Relaxed structures: Fd-3m Ca2Nb2O7(110) on F-43m InP(110)

1 cell of Ca2Nb2O7(110) on 3 of InP(110), with [1-10] along [1-1-2]; the film is strained by −2.1% and −2.1% in the plane and +1.4% along its normal. The learned potential PET-MAD placed the film on the substrate, for up to three pairs of terminations. DFT then relaxed up to 6 Å on each side of the interface, with the rest of the substrate held and the rest of the film rigid, and the same atoms of each slab alone.

The interface (20 Ca, 33 In, 20 Nb, 70 O and 33 P atoms), relaxed in r2SCAN+rVV10:
176
Lattice="4.162 5.886 0 -8.3241 5.886 0 0 0 56" pbc="T T F"
P -2.083 4.235 6.892
P 2.079 4.235 6.892
P -2.083 10.121 6.892
In -4.165 5.468 7.553
In -0.003 5.468 7.553
In -4.165 11.354 7.553
In -2.078 2.93 9.112
In -6.24 8.816 9.112
In -2.078 8.816 9.112
P 0.002 1.466 9.212
P -4.16 7.352 9.212
P 0.002 7.352 9.212
P -2.08 4.383 11.246
P 2.082 4.383 11.246
P -2.08 10.269 11.246
In -4.16 5.865 11.306
In 0.002 5.865 11.306
In -4.16 11.752 11.306
P 0 1.472 13.352
In -2.081 2.943 13.352
In 2.081 2.943 13.352
P -4.162 7.357 13.352
P 0 7.357 13.352
In -2.081 8.829 13.352
In 0 0 15.433
P -6.243 4.414 15.433
P -2.081 4.415 15.433
P 2.081 4.415 15.433
In -4.162 5.886 15.433
In 0 5.886 15.433
P 0 1.472 17.514
In -2.081 2.943 17.514
In 2.081 2.943 17.514
P -4.162 7.357 17.514
P 0 7.357 17.514
In -2.081 8.829 17.514
In 0 0 19.595
P -6.243 4.414 19.595
P -2.081 4.415 19.595
P 2.081 4.415 19.595
In -4.162 5.886 19.595
In 0 5.886 19.595
P 0 1.472 21.676
In -2.081 2.943 21.676
In 2.081 2.943 21.676
P -4.162 7.357 21.676
P 0 7.357 21.676
In -2.081 8.829 21.676
P 2.085 4.42 23.743
In -4.177 5.871 23.741
In -4.156 11.74 23.709
P -2.104 4.426 23.769
In -0.004 5.898 23.783
P -2.078 10.248 23.81
P -0.029 1.627 25.577
In -6.193 8.814 25.812
In -2.123 3.035 25.92
P -4.171 7.266 25.881
In -2.097 8.768 25.924
P 0.026 7.29 25.977
In 0.029 5.349 27.683
P -2.394 10.513 27.836
In -0.36 0.633 27.881
P 2.338 4.306 27.933
In -4.111 5.688 27.899
P -2.096 4.16 28.288
O -2.902 9.661 29.193
O -4.484 7.197 29.535
Nb -4.645 9.025 29.962
Ca -6.822 6.411 30.284
O 1.825 2.829 30.588
O 3.519 5.138 30.603
O -0.396 1.768 31.492
O 0.956 5.225 31.681
O -3.291 3.778 31.915
Nb 2.673 6.121 31.947
Ca -3.606 6.202 31.916
O -4.114 8.806 31.856
Nb 0.617 3.358 31.988
O -5.832 5.573 31.962
Ca -1.51 9.173 31.973
O -1.665 7.058 32.079
O 1.753 2.832 33.342
O -0.732 3.791 33.322
O 1.742 7.262 33.317
O 3.492 5.258 33.358
Nb -2.634 3.293 33.528
Ca -0.534 6.264 33.744
Nb -4.569 9.115 33.792
Ca -6.653 6.171 33.953
O -2.837 5.169 34.207
O -4.447 7.282 34.169
O -0.288 8.782 34.203
O -2.8 9.601 34.17
O -5.276 5.191 35.642
O 0.511 5.517 35.632
O -1.997 7.29 35.621
O -5.213 9.569 35.589
O 0.547 1.082 35.662
O -2.038 2.903 35.662
Ca 0.449 3.307 35.677
Nb -3.573 6.164 35.65
Ca 2.575 6.316 35.655
Nb -1.473 9.15 35.664
O -2.792 5.165 37.076
O -4.418 7.27 37.069
O -0.258 8.748 37.069
O -2.783 9.572 37.07
Nb -2.562 3.274 37.494
Ca -6.725 6.216 37.495
Ca -0.478 6.215 37.493
Nb -4.642 9.159 37.492
O 1.823 2.864 37.917
O -0.703 3.685 37.916
O 3.454 5.165 37.916
O 1.829 7.271 37.919
O 0.12 1.378 39.364
Nb 0.56 3.273 39.36
O -3.13 3.67 39.36
O 1.007 5.165 39.358
O -5.699 5.493 39.361
Ca -3.602 6.22 39.361
Nb 2.643 6.216 39.362
O -1.503 6.94 39.361
O -4.075 8.762 39.361
Ca -1.521 9.158 39.36
O 1.823 2.862 40.804
O -0.702 3.686 40.805
O 3.45 5.165 40.811
O 1.825 7.27 40.804
Nb -2.561 3.273 41.227
Ca -6.722 6.215 41.229
Ca -0.482 6.216 41.23
Nb -4.643 9.16 41.229
O -2.789 5.165 41.651
O -4.414 7.271 41.654
O -0.258 8.75 41.652
O -2.784 9.571 41.651
O 0.578 1.054 43.096
O -1.994 2.876 43.096
Ca 0.56 3.272 43.095
O -5.236 5.165 43.094
O 0.544 5.493 43.096
Nb -3.6 6.216 43.097
Ca 2.641 6.22 43.096
O -1.961 7.264 43.099
Nb -1.521 9.159 43.095
O -5.211 9.556 43.096
O -2.846 5.18 44.516
O -4.495 7.291 44.535
O -0.29 8.79 44.514
O -2.832 9.641 44.534
Ca -6.634 6.15 44.827
Nb -4.594 9.124 44.877
Ca -0.528 6.251 44.989
Nb -2.618 3.312 45.172
O 1.778 2.817 45.438
O 3.481 5.221 45.437
O -0.736 3.77 45.502
O 1.752 7.275 45.494
O -1.688 7.071 46.633
Nb 0.661 3.315 46.832
O -3.285 3.785 46.805
O -5.834 5.588 46.804
Nb 2.642 6.108 46.833
O -4.069 8.755 46.764
Ca -3.59 6.156 46.907
Ca -1.46 9.17 46.911
O 0.924 5.23 47.016
O -0.386 1.739 47.319
O 1.761 2.959 48.333
O 3.346 5.194 48.333
Ca -6.743 6.234 48.593
Nb -4.448 9.021 48.576
O -4.552 7.264 49.073
O -2.827 9.71 49.076

The strained slab of Fd-3m Ca2Nb2O7(110) alone (20 Ca, 20 Nb and 70 O atoms), relaxed in r2SCAN+rVV10:
110
Lattice="4.162 5.886 0 -8.3241 5.886 0 0 0 33.6" pbc="T T F"
O -4.588 7.285 7.072
O -2.863 9.723 7.074
Ca -6.763 6.237 7.535
Nb -4.477 9.036 7.579
O 1.726 2.967 7.817
O 3.311 5.21 7.817
O -0.46 1.78 8.815
O 0.912 5.224 9.175
Nb 0.643 3.309 9.316
O -3.322 3.805 9.298
Nb 2.628 6.116 9.315
Ca -3.651 6.226 9.271
Ca -1.553 9.193 9.269
O -5.898 5.625 9.355
O -4.103 8.77 9.389
O -1.72 7.085 9.509
O 1.755 2.789 10.69
O -0.753 3.769 10.685
O 3.488 5.241 10.69
O 1.729 7.279 10.684
Nb -2.632 3.316 10.896
Ca -0.544 6.254 11.11
Nb -4.615 9.131 11.313
Ca -6.672 6.172 11.364
O -2.857 5.171 11.622
O -4.487 7.3 11.642
O -0.294 8.793 11.62
O -2.846 9.622 11.64
O 0.483 5.527 13.04
O -2.014 7.291 13.048
O -5.298 9.616 13.028
O 0.521 1.086 13.078
O -2.053 2.906 13.084
Ca 0.386 3.317 13.07
O -5.284 5.189 13.071
Nb -3.577 6.156 13.071
Ca 2.535 6.355 13.071
Nb -1.464 9.144 13.068
O -2.804 5.165 14.504
O -4.429 7.269 14.497
O -0.269 8.748 14.498
O -2.795 9.572 14.499
Nb -2.574 3.274 14.923
Ca -6.736 6.216 14.923
Ca -0.49 6.214 14.922
Nb -4.653 9.159 14.92
O 1.812 2.863 15.345
O -0.714 3.685 15.344
O 3.443 5.164 15.344
O 1.818 7.27 15.347
O 0.109 1.378 16.792
Nb 0.549 3.273 16.789
O -3.142 3.669 16.789
O 0.995 5.165 16.787
O -5.71 5.492 16.789
Ca -3.614 6.22 16.79
Nb 2.631 6.216 16.79
O -1.515 6.939 16.79
O -4.086 8.762 16.79
Ca -1.533 9.158 16.788
O 1.812 2.862 18.233
O -0.714 3.686 18.234
O 3.439 5.165 18.24
O 1.814 7.269 18.232
Nb -2.572 3.273 18.655
Ca -6.733 6.214 18.657
Ca -0.493 6.216 18.658
Nb -4.655 9.16 18.658
O -2.8 5.164 19.079
O -4.425 7.27 19.082
O -0.269 8.749 19.081
O -2.795 9.571 19.079
O 0.566 1.053 20.525
O -2.005 2.876 20.525
Ca 0.548 3.272 20.523
O -5.248 5.165 20.522
O 0.533 5.492 20.524
Nb -3.612 6.216 20.526
Ca 2.629 6.22 20.525
O -1.972 7.264 20.527
Nb -1.532 9.159 20.524
O -5.223 9.555 20.524
O -2.858 5.179 21.944
O -0.302 8.79 21.943
O -4.507 7.291 21.964
O -2.844 9.641 21.962
Ca -6.645 6.15 22.255
Nb -4.605 9.124 22.305
Ca -0.539 6.25 22.417
Nb -2.63 3.312 22.601
O 1.766 2.817 22.866
O -0.748 3.77 22.93
O 3.47 5.22 22.866
O 1.74 7.274 22.923
O -1.699 7.071 24.062
O -3.297 3.785 24.234
O -5.846 5.587 24.233
O -4.08 8.755 24.193
Nb 0.65 3.315 24.26
Nb 2.631 6.108 24.262
Ca -3.602 6.156 24.335
Ca -1.471 9.17 24.339
O 0.913 5.23 24.445
O -0.398 1.739 24.747
O 1.75 2.958 25.761
O 3.334 5.193 25.761
Ca -6.754 6.233 26.021
Nb -4.459 9.021 26.005
O -4.563 7.264 26.501
O -2.838 9.71 26.504
